Relaxed structures from a DFT study of V on Ta's site at the stacking fault on (0001) in TaSi2 (P6222)

They can include metastable forms and reference structures, such as a clean host or a free molecule. Learned potentials proposed many of the starting structures, and made any amorphous part.

A guest at one site (Si96Ta47V), relaxed in r2SCAN:
144
Lattice="9.5525 0 0 -4.7762 8.2727 0 -1.1941 2.0682 26.3505" pbc="T T T"
Si 1.134 0.655 1.038
Si 5.911 0.655 1.038
Ta -1.194 2.069 1.038
Ta 3.582 2.069 1.038
Si 1.253 3.482 1.038
Si 6.029 3.482 1.038
Si -1.253 4.792 1.038
Si 3.523 4.792 1.039
Ta -3.582 6.205 1.039
Ta 1.194 6.205 1.039
Si -1.135 7.618 1.038
Si 3.641 7.618 1.038
Si -0.001 1.311 3.228
Si 4.775 1.311 3.228
Si 2.388 2.826 3.228
Si 7.165 2.826 3.228
Ta 0 4.136 3.228
Ta 4.776 4.136 3.228
Si -2.389 5.447 3.228
Si 2.387 5.446 3.228
Si 0 6.962 3.228
Si 4.776 6.962 3.228
Ta -2.389 8.272 3.227
Ta 2.388 8.272 3.228
Si 3.64 0.655 5.418
Si 8.416 0.655 5.417
Ta 1.193 2.069 5.415
Ta 5.969 2.069 5.414
Si -1.254 3.482 5.418
Si 3.523 3.482 5.419
Si 1.252 4.791 5.419
Si 6.028 4.79 5.418
Ta -1.195 6.205 5.414
Ta 3.581 6.205 5.414
Si -3.642 7.618 5.417
Si 1.134 7.618 5.418
Si 1.134 0.659 7.605
Si 5.909 0.66 7.607
Ta -1.195 2.069 7.608
Ta 3.581 2.067 7.608
Si 1.252 3.476 7.61
Si 6.027 3.477 7.609
Si -1.253 4.795 7.608
Si 3.522 4.797 7.61
Ta -3.582 6.204 7.608
Ta 1.194 6.206 7.608
Si -1.134 7.612 7.607
Si 3.64 7.613 7.606
Si -0.002 1.287 9.787
Si 4.775 1.29 9.794
Si 7.162 2.848 9.792
Si 2.391 2.853 9.795
Ta 0.003 4.138 9.814
Ta 4.772 4.134 9.814
Si -2.388 5.423 9.791
Si 2.383 5.419 9.794
Si 0 6.982 9.795
Si 4.776 6.985 9.789
Ta -2.388 8.274 9.807
Ta 2.387 8.27 9.807
Ta 1.19 2.062 11.939
Ta 5.961 2.077 11.947
Ta -1.187 6.191 11.947
Ta 3.584 6.205 11.939
Si -1.202 3.339 11.997
Si 3.54 3.37 12.041
Si 1.236 4.899 12.04
Si 5.978 4.93 11.997
Si -3.588 7.478 11.995
Si 1.185 7.465 11.997
Si -1.185 9.076 11.996
Si 3.588 9.064 11.995
Si 7.169 1.345 14.222
Si 2.394 1.39 14.222
Si 0.032 2.802 14.223
Si 4.742 2.796 14.223
Ta -2.387 4.135 14.205
V 2.389 4.135 14.211
Si 0.035 5.474 14.222
Si 4.746 5.468 14.223
Si -2.391 6.925 14.223
Si 2.383 6.88 14.223
Ta -4.775 8.271 14.205
Ta 0.001 8.271 14.206
Si -1.213 3.367 16.435
Si 3.533 3.395 16.394
Si 1.246 4.878 16.393
Si 5.992 4.906 16.434
Si -3.602 7.508 16.436
Si 1.173 7.5 16.435
Si -1.17 9.046 16.434
Si 3.604 9.038 16.435
Ta 1.194 2.065 16.487
Ta 5.965 2.077 16.48
Ta -1.185 6.196 16.48
Ta 3.586 6.208 16.487
Si 2.463 2.73 18.629
Si 7.233 2.727 18.634
Ta 0.002 4.139 18.623
Ta 4.774 4.135 18.623
Si -2.455 5.547 18.634
Si 2.315 5.545 18.629
Si 0.071 6.861 18.632
Si 4.846 6.863 18.637
Ta -2.388 8.274 18.629
Ta 2.388 8.273 18.629
Si -4.844 9.684 18.636
Si -0.069 9.685 18.631
Si -0.054 2.724 20.817
Si 4.722 2.723 20.817
Ta -2.387 4.137 20.822
Ta 2.389 4.137 20.823
Si 0.056 5.552 20.817
Si 4.832 5.551 20.817
Si -2.443 6.859 20.819
Si 2.333 6.856 20.817
Ta -4.775 8.274 20.824
Ta 0.001 8.274 20.821
Si -2.331 9.691 20.817
Si 2.445 9.688 20.819
Ta 1.194 2.069 23.013
Ta 5.97 2.069 23.014
Si -1.194 3.379 23.011
Si 3.583 3.379 23.01
Si 1.194 4.895 23.011
Si 5.971 4.895 23.011
Ta -1.193 6.205 23.014
Ta 3.583 6.205 23.013
Si -3.581 7.515 23.011
Si 1.195 7.515 23.01
Si -1.194 9.032 23.01
Si 3.582 9.032 23.011
Si 2.447 2.725 25.2
Si 7.223 2.725 25.2
Ta -0.001 4.138 25.2
Ta 4.776 4.138 25.2
Si -2.447 5.55 25.201
Si 2.329 5.55 25.2
Si 0.059 6.861 25.2
Si 4.835 6.861 25.201
Ta -2.389 8.274 25.2
Ta 2.387 8.274 25.2
Si -4.835 9.686 25.201
Si -0.059 9.686 25.2

A guest at one site (Si96Ta47V), relaxed in r2SCAN:
144
Lattice="9.5525 0 0 -4.7762 8.2727 0 -1.1941 2.0682 26.3505" pbc="T T T"
Si 1.135 0.655 1.042
Si 5.911 0.655 1.041
Ta -1.194 2.069 1.041
Ta 3.582 2.069 1.042
Si 1.253 3.482 1.042
Si 6.029 3.482 1.041
Si -1.253 4.792 1.041
Si 3.523 4.792 1.042
Ta -3.582 6.205 1.042
Ta 1.194 6.205 1.042
Si -1.135 7.618 1.041
Si 3.641 7.618 1.041
Si -0.001 1.31 3.231
Si 4.776 1.31 3.231
Si 2.388 2.826 3.231
Si 7.164 2.825 3.231
Ta -0.001 4.136 3.231
Ta 4.775 4.136 3.23
Si -2.39 5.446 3.23
Si 2.388 5.447 3.232
Si 0.001 6.963 3.231
Si 4.776 6.962 3.232
Ta -2.388 8.272 3.231
Ta 2.388 8.273 3.23
Si 3.639 0.657 5.423
Si 8.415 0.655 5.423
Ta 1.193 2.069 5.417
Ta 5.969 2.068 5.418
Si -1.253 3.479 5.423
Si 3.524 3.481 5.423
Si 1.251 4.79 5.422
Si 6.027 4.791 5.421
Ta -1.195 6.205 5.415
Ta 3.581 6.205 5.419
Si -3.641 7.62 5.422
Si 1.136 7.618 5.421
Si 1.128 0.66 7.611
Si 5.911 0.659 7.611
Ta -1.19 2.067 7.618
Ta 3.577 2.069 7.618
Si 1.259 3.475 7.611
Si 6.029 3.477 7.611
Si -1.257 4.794 7.605
Si 3.52 4.792 7.612
Ta -3.583 6.205 7.611
Ta 1.194 6.204 7.611
Si -1.133 7.615 7.605
Si 3.643 7.617 7.612
Si 0.035 1.315 9.83
Si 4.773 1.286 9.792
Si 2.351 2.819 9.831
Si 7.166 2.848 9.793
Ta -0.003 4.142 9.796
Ta 4.765 4.126 9.811
Si -2.392 5.425 9.789
Si 2.387 5.414 9.792
Si 0.001 6.983 9.79
Si 4.775 6.994 9.794
Ta -2.386 8.265 9.797
Ta 2.398 8.282 9.811
V 1.192 2.065 11.923
Ta 5.969 2.066 11.939
Ta -1.195 6.202 11.938
Ta 3.581 6.202 11.938
Si -1.168 3.329 11.985
Si 3.53 3.323 11.989
Si 1.203 4.908 11.987
Si 5.979 4.933 11.988
Si -3.591 7.498 11.987
Si 1.185 7.472 11.988
Si -1.22 9.076 11.985
Si 3.634 9.082 11.989
Si 7.17 1.348 14.215
Si 2.358 1.373 14.168
Si 0.031 2.761 14.168
Si 4.771 2.785 14.216
Ta -2.378 4.131 14.191
Ta 2.393 4.142 14.206
Si 0.008 5.485 14.216
Si 4.781 5.488 14.218
Si -2.395 6.921 14.216
Si 2.385 6.918 14.218
Ta -0.008 8.276 14.191
Ta 4.772 8.265 14.206
Si -1.207 3.366 16.424
Si 3.559 3.37 16.435
Si 1.218 4.905 16.436
Si 5.998 4.9 16.433
Si -3.604 7.505 16.437
Si 1.169 7.51 16.433
Si -1.178 9.044 16.423
Si 3.607 9.04 16.435
Ta 1.196 2.068 16.471
Ta 5.972 2.068 16.481
Ta -1.192 6.205 16.482
Ta 3.584 6.205 16.487
Si 2.454 2.727 18.632
Si 7.236 2.729 18.631
Ta -0.001 4.137 18.631
Ta 4.775 4.137 18.63
Si -2.455 5.546 18.635
Si 2.319 5.547 18.636
Si 0.068 6.865 18.635
Si 4.847 6.864 18.637
Ta -2.387 8.273 18.631
Ta 2.389 8.273 18.63
Si -4.84 9.684 18.632
Si -0.07 9.682 18.631
Si -0.055 2.721 20.821
Si 4.721 2.721 20.819
Ta -2.387 4.137 20.825
Ta 2.389 4.137 20.825
Si 0.057 5.553 20.821
Si 4.833 5.552 20.821
Si -2.443 6.858 20.821
Si 2.333 6.859 20.821
Ta -4.776 8.274 20.825
Ta 0 8.274 20.825
Si -2.331 9.69 20.821
Si 2.445 9.69 20.819
Ta 1.194 2.069 23.017
Ta 5.971 2.069 23.016
Si -1.193 3.379 23.013
Si 3.583 3.379 23.013
Si 1.194 4.895 23.013
Si 5.971 4.895 23.013
Ta -1.194 6.205 23.016
Ta 3.582 6.205 23.017
Si -3.582 7.516 23.013
Si 1.194 7.516 23.013
Si -1.194 9.032 23.013
Si 3.582 9.031 23.013
Si 2.447 2.725 25.203
Si 7.223 2.725 25.203
Ta -0.001 4.138 25.203
Ta 4.776 4.138 25.203
Si -2.447 5.55 25.203
Si 2.329 5.55 25.203
Si 0.059 6.861 25.203
Si 4.835 6.861 25.203
Ta -2.389 8.274 25.203
Ta 2.388 8.274 25.203
Si -4.835 9.686 25.203
Si -0.059 9.686 25.203

A guest at one site (Si96Ta47V), relaxed in r2SCAN:
144
Lattice="9.5525 0 0 -4.7762 8.2727 0 -1.1941 2.0682 26.3505" pbc="T T T"
Si 1.134 0.656 1.042
Si 5.911 0.655 1.043
Ta -1.194 2.069 1.043
Ta 3.582 2.069 1.043
Si 1.253 3.482 1.043
Si 6.03 3.482 1.043
Si -1.253 4.791 1.043
Si 3.523 4.792 1.043
Ta -3.583 6.205 1.043
Ta 1.194 6.205 1.043
Si -1.134 7.618 1.042
Si 3.641 7.619 1.043
Si -0.001 1.311 3.231
Si 4.777 1.311 3.233
Si 2.39 2.826 3.233
Si 7.164 2.825 3.233
Ta 0 4.136 3.233
Ta 4.776 4.136 3.231
Si -2.39 5.446 3.233
Si 2.388 5.448 3.233
Si 0 6.961 3.232
Si 4.775 6.961 3.233
Ta -2.388 8.272 3.229
Ta 2.388 8.272 3.231
Si 3.641 0.653 5.417
Si 8.415 0.657 5.422
Ta 1.194 2.07 5.416
Ta 5.968 2.071 5.422
Si -1.257 3.482 5.424
Si 3.522 3.487 5.424
Si 1.256 4.791 5.424
Si 6.029 4.785 5.423
Ta -1.196 6.203 5.416
Ta 3.583 6.203 5.422
Si -3.642 7.62 5.417
Si 1.136 7.616 5.422
Si 1.132 0.661 7.605
Si 5.906 0.66 7.609
Ta 3.58 2.063 7.6
Ta 8.345 2.073 7.616
Si 1.261 3.478 7.607
Si 5.99 3.49 7.643
Si -1.262 4.795 7.607
Si 3.562 4.782 7.643
Ta -3.581 6.21 7.6
Ta 1.206 6.2 7.615
Si -1.133 7.611 7.606
Si 3.646 7.612 7.609
Si 0.001 1.285 9.784
Si 4.778 1.31 9.785
Si 2.427 2.866 9.781
Si 7.122 2.865 9.786
Ta -0.001 4.136 9.796
V 4.776 4.136 9.79
Si -2.428 5.405 9.78
Si 2.428 5.407 9.785
Si -0.003 6.987 9.786
Si 4.773 6.961 9.786
Ta -2.389 8.272 9.799
Ta 2.387 8.272 9.797
Ta 1.204 2.077 11.924
Ta 5.971 2.061 11.939
Si 3.608 3.373 11.939
Si 5.945 4.897 11.939
Ta -1.207 6.191 11.924
Ta 3.579 6.207 11.939
Si -1.21 3.341 11.981
Si 1.209 4.928 11.981
Si -3.594 7.467 11.981
Si 1.179 7.478 11.983
Si -1.182 9.076 11.981
Si 3.597 9.063 11.983
Si 2.393 1.356 14.209
Si 7.168 1.354 14.218
Si -0.001 2.782 14.213
Si 4.771 2.785 14.217
Ta 2.392 4.133 14.194
Ta 7.162 4.136 14.194
Si 0.002 5.488 14.213
Si 4.783 5.486 14.216
Si -2.391 6.914 14.209
Si 2.386 6.915 14.218
Ta 0.001 8.273 14.198
Ta 4.777 8.27 14.198
Si -1.217 3.371 16.435
Si 3.559 3.371 16.437
Si 1.219 4.902 16.434
Si 5.995 4.902 16.436
Si -3.604 7.506 16.436
Si 1.17 7.508 16.438
Si -1.17 9.04 16.436
Si 3.608 9.038 16.437
Ta 1.196 2.07 16.482
Ta 5.972 2.069 16.486
Ta -1.193 6.203 16.482
Ta 3.584 6.204 16.486
Si 2.457 2.727 18.637
Si 7.234 2.727 18.637
Ta 0 4.137 18.633
Ta 4.776 4.137 18.634
Si -2.455 5.548 18.637
Si 2.319 5.547 18.637
Si 0.068 6.864 18.637
Si 4.846 6.864 18.637
Ta -2.388 8.274 18.634
Ta 2.388 8.273 18.634
Si -4.843 9.683 18.637
Si -0.069 9.683 18.637
Si -0.055 2.722 20.823
Si 4.721 2.722 20.824
Ta -2.387 4.137 20.827
Ta 2.389 4.137 20.827
Si 0.057 5.553 20.823
Si 4.833 5.553 20.824
Si -2.444 6.858 20.824
Si 2.333 6.858 20.824
Ta -4.775 8.274 20.827
Ta 0.001 8.274 20.827
Si -2.331 9.689 20.824
Si 2.445 9.689 20.824
Ta 1.194 2.069 23.019
Ta 5.971 2.069 23.019
Si -1.194 3.379 23.015
Si 3.583 3.379 23.015
Si 1.194 4.895 23.016
Si 5.97 4.895 23.016
Ta -1.194 6.205 23.019
Ta 3.582 6.205 23.019
Si -3.582 7.516 23.015
Si 1.194 7.516 23.016
Si -1.194 9.031 23.015
Si 3.582 9.031 23.015
Si 2.447 2.725 25.205
Si 7.223 2.725 25.205
Ta -0.001 4.138 25.205
Ta 4.776 4.138 25.205
Si -2.447 5.55 25.205
Si 2.329 5.55 25.206
Si 0.059 6.861 25.205
Si 4.835 6.861 25.205
Ta -2.389 8.274 25.205
Ta 2.387 8.274 25.205
Si -4.835 9.686 25.205
Si -0.059 9.686 25.205

A guest at one site (Si96Ta47V), relaxed in r2SCAN:
144
Lattice="9.5525 0 0 -4.7762 8.2727 0 -1.1941 2.0682 26.3505" pbc="T T T"
Si 1.159 0.669 1.038
Si 5.874 0.679 1.036
Ta -1.194 2.069 1.04
V 3.582 2.069 1.038
Si 1.29 3.458 1.036
Si 6.005 3.468 1.038
Si 3.525 4.747 1.041
Si -1.253 4.792 1.038
Ta -3.582 6.205 1.037
Ta 1.194 6.205 1.039
Si 3.641 7.618 1.038
Si -1.137 7.662 1.041
Si 0.003 1.308 3.217
Si 4.742 1.341 3.18
Si 2.422 2.796 3.18
Si 7.161 2.828 3.217
Ta 0.01 4.126 3.213
Ta 4.779 4.141 3.228
Si -2.386 5.448 3.221
Si 2.39 5.44 3.22
Si -0.003 6.969 3.22
Si 4.774 6.961 3.221
Ta -2.392 8.267 3.228
Ta 2.377 8.282 3.213
Si 3.646 0.657 5.403
Si 8.414 0.654 5.405
Ta 1.196 2.069 5.396
Ta 5.966 2.068 5.396
Si -1.251 3.482 5.405
Si 3.517 3.48 5.403
Si 1.254 4.788 5.403
Si 6.03 4.79 5.41
Ta -1.194 6.206 5.404
Ta 3.581 6.203 5.404
Si -3.643 7.619 5.41
Si 1.132 7.621 5.403
Si 1.134 0.661 7.592
Si 5.911 0.66 7.592
Ta -1.195 2.068 7.596
Ta 3.581 2.068 7.596
Si 1.252 3.476 7.592
Si 6.029 3.475 7.592
Si -1.254 4.795 7.594
Si 3.522 4.794 7.593
Ta -3.583 6.205 7.598
Ta 1.194 6.205 7.594
Si -1.136 7.615 7.593
Si 3.64 7.613 7.594
Si 0 1.286 9.778
Si 4.776 1.286 9.778
Si 2.386 2.849 9.779
Si 7.163 2.849 9.779
Ta 0 4.136 9.793
Ta 4.776 4.136 9.793
Si -2.388 5.422 9.779
Si 2.388 5.423 9.778
Si -0.002 6.985 9.779
Si 4.774 6.986 9.78
Ta -2.389 8.272 9.793
Ta 2.387 8.273 9.793
Ta 1.193 2.066 11.934
Ta 5.969 2.066 11.934
Ta -1.195 6.202 11.934
Ta 3.581 6.202 11.934
Si -1.205 3.341 11.986
Si 3.571 3.341 11.986
Si 1.205 4.928 11.986
Si 5.981 4.928 11.986
Si -3.593 7.478 11.986
Si 1.183 7.478 11.986
Si -1.183 9.064 11.986
Si 3.593 9.064 11.986
Si 2.39 1.352 14.223
Si 7.166 1.352 14.223
Si -0.001 2.782 14.223
Si 4.776 2.782 14.223
Ta -2.387 4.135 14.207
Ta 2.389 4.135 14.207
Si 0.002 5.488 14.223
Si 4.778 5.488 14.223
Si -2.389 6.918 14.223
Si 2.387 6.918 14.223
Ta -4.776 8.271 14.207
Ta 0.001 8.271 14.207
Si -1.217 3.37 16.446
Si 3.559 3.37 16.446
Si 1.219 4.903 16.445
Si 5.995 4.903 16.445
Si -3.605 7.507 16.446
Si 1.171 7.507 16.446
Si -1.169 9.039 16.445
Si 3.607 9.039 16.445
Ta 1.196 2.068 16.493
Ta 5.972 2.068 16.493
Ta -1.192 6.205 16.493
Ta 3.584 6.205 16.493
Si 2.457 2.727 18.646
Si 7.234 2.726 18.645
Ta 0 4.137 18.643
Ta 4.776 4.137 18.643
Si -2.456 5.548 18.645
Si 2.32 5.547 18.646
Si 0.069 6.863 18.646
Si 4.846 6.863 18.646
Ta -2.388 8.274 18.642
Ta 2.388 8.273 18.642
Si -4.844 9.684 18.646
Si -0.068 9.684 18.646
Si -0.053 2.721 20.833
Si 4.72 2.723 20.833
Ta -2.387 4.137 20.833
Ta 2.389 4.137 20.835
Si 0.058 5.551 20.833
Si 4.831 5.553 20.833
Si -2.443 6.859 20.831
Si 2.334 6.858 20.833
Ta -4.776 8.274 20.836
Ta 0.001 8.274 20.837
Si -2.332 9.689 20.833
Si 2.445 9.688 20.831
Ta 1.196 2.071 23.031
Ta 5.969 2.069 23.024
Si -1.194 3.378 23.018
Si 3.578 3.375 23.025
Si 1.199 4.899 23.025
Si 5.971 4.897 23.019
Ta -1.192 6.205 23.024
Ta 3.581 6.203 23.032
Si -3.581 7.517 23.024
Si 1.196 7.512 23.026
Si -1.196 9.035 23.026
Si 3.581 9.03 23.024
Si 7.221 2.723 25.208
Si 2.438 2.769 25.249
Ta -0.007 4.137 25.2
Ta 4.782 4.138 25.2
Si 2.339 5.505 25.249
Si -2.445 5.552 25.208
Si 0.063 6.855 25.209
Si 4.835 6.857 25.212
Ta -2.392 8.288 25.215
Ta 2.39 8.26 25.215
Si -4.835 9.691 25.212
Si -0.063 9.692 25.209

A guest at one site (Si96Ta47V), relaxed in r2SCAN:
144
Lattice="9.5525 0 0 -4.7762 8.2727 0 -1.1941 2.0682 26.3505" pbc="T T T"
Si 1.137 0.653 1.034
Si 5.921 0.699 0.993
Ta -1.188 2.068 1.041
Ta 3.576 2.07 1.041
Si 6.02 3.438 0.993
Si 1.251 3.484 1.034
Si -1.258 4.786 1.033
Si 3.523 4.787 1.03
Ta 1.197 6.22 1.027
Ta 5.967 6.191 1.027
Si -1.131 7.624 1.033
Si 3.642 7.623 1.03
Si 0 1.309 3.222
Si 4.78 1.306 3.216
Si 2.388 2.827 3.223
Si 7.16 2.83 3.216
Ta -0.002 4.136 3.22
Ta 4.778 4.134 3.213
Si -2.391 5.443 3.215
Si 2.386 5.448 3.217
Si 0.002 6.966 3.215
Si 4.778 6.96 3.217
Ta -2.387 8.272 3.22
Ta 2.386 8.275 3.212
Si 3.641 0.656 5.406
Si 8.414 0.654 5.406
Ta 1.193 2.069 5.405
Ta 5.969 2.068 5.404
Si -1.255 3.48 5.407
Si 3.525 3.482 5.406
Si 1.252 4.792 5.408
Si 6.027 4.791 5.406
Ta -1.195 6.205 5.401
Ta 3.581 6.205 5.403
Si -3.641 7.617 5.408
Si 1.136 7.618 5.406
Si 1.133 0.659 7.596
Si 5.91 0.659 7.595
Ta 3.582 2.069 7.597
Ta 8.358 2.068 7.598
Si 1.253 3.477 7.596
Si 6.029 3.477 7.595
Si -1.255 4.796 7.595
Si 3.521 4.796 7.595
Ta -3.583 6.204 7.598
Ta 1.193 6.205 7.598
Si -1.135 7.613 7.595
Si 3.642 7.613 7.595
Si -0.001 1.287 9.781
Si 4.776 1.286 9.78
Si 2.387 2.849 9.782
Si 7.163 2.849 9.782
Ta -0.001 4.136 9.796
Ta 4.776 4.136 9.795
Si -2.388 5.423 9.781
Si 2.388 5.423 9.781
Si -0.002 6.985 9.782
Si 4.775 6.985 9.782
Ta -2.389 8.272 9.795
Ta 2.387 8.272 9.795
Ta 1.193 2.066 11.936
Ta 5.969 2.066 11.936
Ta -1.195 6.202 11.936
Ta 3.581 6.202 11.936
Si -1.205 3.341 11.988
Si 3.571 3.342 11.988
Si 1.205 4.928 11.988
Si 5.981 4.928 11.988
Si -3.593 7.478 11.988
Si 1.183 7.478 11.988
Si -1.183 9.064 11.988
Si 3.593 9.064 11.988
Si 2.39 1.351 14.225
Si 7.166 1.352 14.225
Si -0.001 2.782 14.225
Si 4.775 2.782 14.226
Ta -2.387 4.135 14.208
Ta 2.389 4.135 14.208
Si 0.002 5.488 14.225
Si 4.779 5.488 14.225
Si -2.389 6.918 14.225
Si 2.387 6.918 14.225
Ta -4.775 8.271 14.209
Ta 0.001 8.271 14.208
Si -1.217 3.37 16.448
Si 3.559 3.37 16.448
Si 1.219 4.903 16.447
Si 5.996 4.903 16.447
Si -3.605 7.507 16.448
Si 1.171 7.507 16.447
Si -1.169 9.039 16.448
Si 3.608 9.039 16.446
Ta 1.196 2.069 16.494
Ta 5.972 2.068 16.495
Ta -1.193 6.204 16.495
Ta 3.584 6.205 16.495
Si 2.457 2.728 18.649
Si 7.233 2.729 18.649
Ta 0 4.137 18.644
Ta 4.776 4.137 18.644
Si -2.455 5.546 18.649
Si 2.321 5.545 18.649
Si 0.069 6.863 18.647
Si 4.845 6.861 18.649
Ta -2.388 8.273 18.646
Ta 2.388 8.273 18.642
Si -4.843 9.684 18.647
Si -0.067 9.686 18.648
Si -0.054 2.722 20.834
Si 4.715 2.723 20.835
Ta 2.392 4.137 20.842
Ta 7.162 4.138 20.842
Si 0.055 5.553 20.834
Si 4.839 5.551 20.836
Si -2.446 6.855 20.836
Si 2.331 6.857 20.829
Ta -4.775 8.272 20.835
Ta 0 8.275 20.835
Si -2.329 9.693 20.836
Si 2.447 9.69 20.829
Ta 1.205 2.078 23.03
Ta 5.974 2.064 23.016
Si -1.197 3.377 23.024
Si 1.198 4.897 23.024
Ta -1.205 6.196 23.03
Ta 3.579 6.21 23.016
Si -3.585 7.509 23.021
Si 1.192 7.516 23.02
Si -1.191 9.038 23.021
Si 3.585 9.031 23.02
Si 3.616 3.409 23.061
Si 5.938 4.865 23.061
Si 2.484 2.749 25.206
Si 7.199 2.739 25.203
Ta -0.001 4.138 25.202
V 4.775 4.138 25.203
Si -2.484 5.526 25.206
Si 2.353 5.536 25.203
Si 4.833 6.817 25.2
Si 0.059 6.861 25.203
Ta -2.389 8.274 25.203
Ta 2.387 8.274 25.204
Si -4.835 9.686 25.203
Si -0.057 9.73 25.2
